Relaxed structures from a DFT study of Al vacancy in LiAl (Fd-3m)

They can include metastable forms and reference structures, such as a clean host or a free molecule. Learned potentials proposed many of the starting structures, and made any amorphous part.

A periodic cell (Al53Li54), relaxed in r2SCAN:
107
Lattice="0 9.5155 9.5155 9.5155 0 9.5155 9.5155 9.5155 0" pbc="T T T"
Al 9.524 9.505 0.032
Li 1.536 1.602 1.609
Al 4.763 4.81 1.565
Al 7.922 7.92 1.572
Li 3.291 3.08 2.976
Al 6.273 3.128 3.143
Li 9.487 9.54 3.096
Al 3.176 6.349 3.178
Li 6.347 6.351 3.195
Al 9.513 6.357 3.185
Al 6.339 9.511 3.174
Al 9.547 12.647 3.202
Al 11.264 10.99 4.597
Al 1.601 4.732 4.726
Al 7.916 4.734 4.743
Al 11.108 8.014 4.717
Al 7.924 11.107 4.738
Al 4.695 1.602 4.804
Li 4.732 4.708 4.773
Al 4.756 7.927 4.77
Li 7.965 7.961 4.787
Al 6.321 0.024 6.338
Al 6.352 6.341 6.348
Li 9.532 6.363 6.329
Al 12.666 6.38 6.317
Al 3.173 9.513 6.348
Li 6.352 9.532 6.344
Al 9.555 9.582 6.322
Li 9.604 12.592 6.262
Li 6.347 3.156 6.354
Li 3.143 6.331 6.351
Li 12.697 9.492 6.398
Al 12.634 12.663 6.353
Al 7.953 1.571 7.949
Al 4.753 4.745 7.918
Li 7.959 4.747 7.933
Al 11.121 4.742 7.942
Li 11.063 7.942 7.922
Al 14.283 7.926 7.93
Al 7.926 7.952 7.935
Al 4.753 11.119 7.896
Li 7.922 11.114 7.943
Li 14.258 11.13 7.923
Al 7.935 14.229 7.921
Li 11.078 14.256 7.922
Al 1.589 7.945 7.956
Li 4.768 7.933 7.956
Al 11.108 11.098 7.972
Al 6.345 3.179 9.509
Al 3.18 6.323 9.496
Li 6.364 6.319 9.493
Al 9.509 6.35 9.514
Li 12.68 6.349 9.493
Li 9.515 9.519 9.525
Al 12.685 9.516 9.528
Li 15.86 9.512 9.507
Al 6.295 9.553 9.547
Al 9.523 12.683 9.546
Li 12.674 12.696 9.524
Li 9.496 15.856 9.503
Li 9.571 3.132 9.562
Li 3.264 9.645 9.606
Li 6.216 12.576 9.631
Al 3.21 12.661 9.552
Al 7.955 4.733 11.102
Li 11.107 4.75 11.111
Al 4.769 7.857 11.06
Al 11.107 7.925 11.106
Li 14.279 7.911 11.094
Li 7.883 7.951 11.091
Al 7.951 11.105 11.112
Li 11.101 11.098 11.12
Al 14.277 11.1 11.102
Li 17.431 11.127 11.103
Li 7.891 14.257 11.117
Al 11.1 14.287 11.108
Li 14.277 14.297 11.084
Li 11.148 17.433 11.11
Li 3.292 9.523 12.609
Li 6.189 9.658 12.552
Al 6.345 6.331 12.675
Li 9.502 6.352 12.703
Al 9.518 9.51 12.68
Li 12.701 9.501 12.68
Li 9.521 12.695 12.687
Al 12.693 12.695 12.681
Li 15.847 12.706 12.7
Li 12.682 15.871 12.706
Li 7.917 11.102 14.246
Li 14.259 17.496 14.224
Li 11.108 7.941 14.269
Al 7.897 7.959 14.253
Al 11.108 11.096 14.269
Li 14.259 11.095 14.276
Li 17.476 14.242 14.274
Li 11.092 14.263 14.28
Al 14.269 14.284 14.277
Al 9.525 6.353 15.842
Al 15.85 12.677 15.835
Li 9.514 9.503 15.862
Al 9.517 12.68 15.86
Li 12.689 12.7 15.862
Li 15.871 15.86 15.851
Li 17.452 17.462 17.444
Li 11.123 11.095 17.47
Li 14.271 14.258 17.453
Al 15.869 15.859 19.014
